Relaxed crystal structures

Mn24Al5 (I-43m), relaxed in r2SCAN:
{"group": "I-43m", "cell": {"a": 9.223}, "sites": [["Mn", "24g", 0.0884, 0.0884, 0.2787], ["Mn", "24g", 0.1435, 0.1435, 0.5321], ["Al", "2a", 0, 0, 0], ["Al", "8c", 0.3172, 0.3172, 0.3172]]}

Mn3Ga2Al (Cmmm), relaxed in r2SCAN:
{"group": "Cmmm", "cell": {"a": 3.924, "b": 11.778, "c": 3.641}, "sites": [["Mn", "2a", 0, 0, 0], ["Mn", "4i", 0, 0.3328, 0], ["Ga", "4j", 0, 0.1646, 0.5], ["Al", "2c", 0.5, 0, 0.5]]}

Mn6AlGe (P4/mmm), relaxed in r2SCAN:
{"group": "P4/mmm", "cell": {"a": 3.898, "c": 7.336}, "sites": [["Mn", "1a", 0, 0, 0], ["Mn", "1d", 0.5, 0.5, 0.5], ["Mn", "4i", 0, 0.5, 0.2516], ["Al", "1b", 0, 0, 0.5], ["Ge", "1c", 0.5, 0.5, 0]]}

Mn6AlSi (P4/mmm), relaxed in r2SCAN:
{"group": "P4/mmm", "cell": {"a": 3.766, "c": 7.148}, "sites": [["Mn", "1a", 0, 0, 0], ["Mn", "1d", 0.5, 0.5, 0.5], ["Mn", "4i", 0, 0.5, 0.2425], ["Al", "1b", 0, 0, 0.5], ["Si", "1c", 0.5, 0.5, 0]]}

Mn6AlSi (C2/m), relaxed in r2SCAN:
{"group": "C2/m", "cell": {"a": 8.154, "b": 3.836, "c": 7.71, "beta": 118.44}, "sites": [["Mn", "4i", 0.2424, 0, 0.8601], ["Mn", "4i", 0.2578, 0, 0.3877], ["Mn", "4i", 0.4943, 0, 0.2465], ["Al", "2a", 0, 0, 0], ["Si", "2c", 0, 0, 0.5]]}

V2Mn3Al (Cmmm), relaxed in r2SCAN:
{"group": "Cmmm", "cell": {"a": 4.242, "b": 12.73, "c": 3.04}, "sites": [["V", "4i", 0, 0.3374, 0], ["Mn", "2c", 0.5, 0, 0.5], ["Mn", "4j", 0, 0.1697, 0.5], ["Al", "2a", 0, 0, 0]]}

V2Mn3Al (P-3m1), relaxed in r2SCAN:
{"group": "P-3m1", "cell": {"a": 4.244, "c": 5.211}, "sites": [["Al", "1a", 0, 0, 0], ["V", "2d", "1/3", "2/3", 0.3229], ["Mn", "1b", 0, 0, 0.5], ["Mn", "2d", "1/3", "2/3", 0.8222]]}
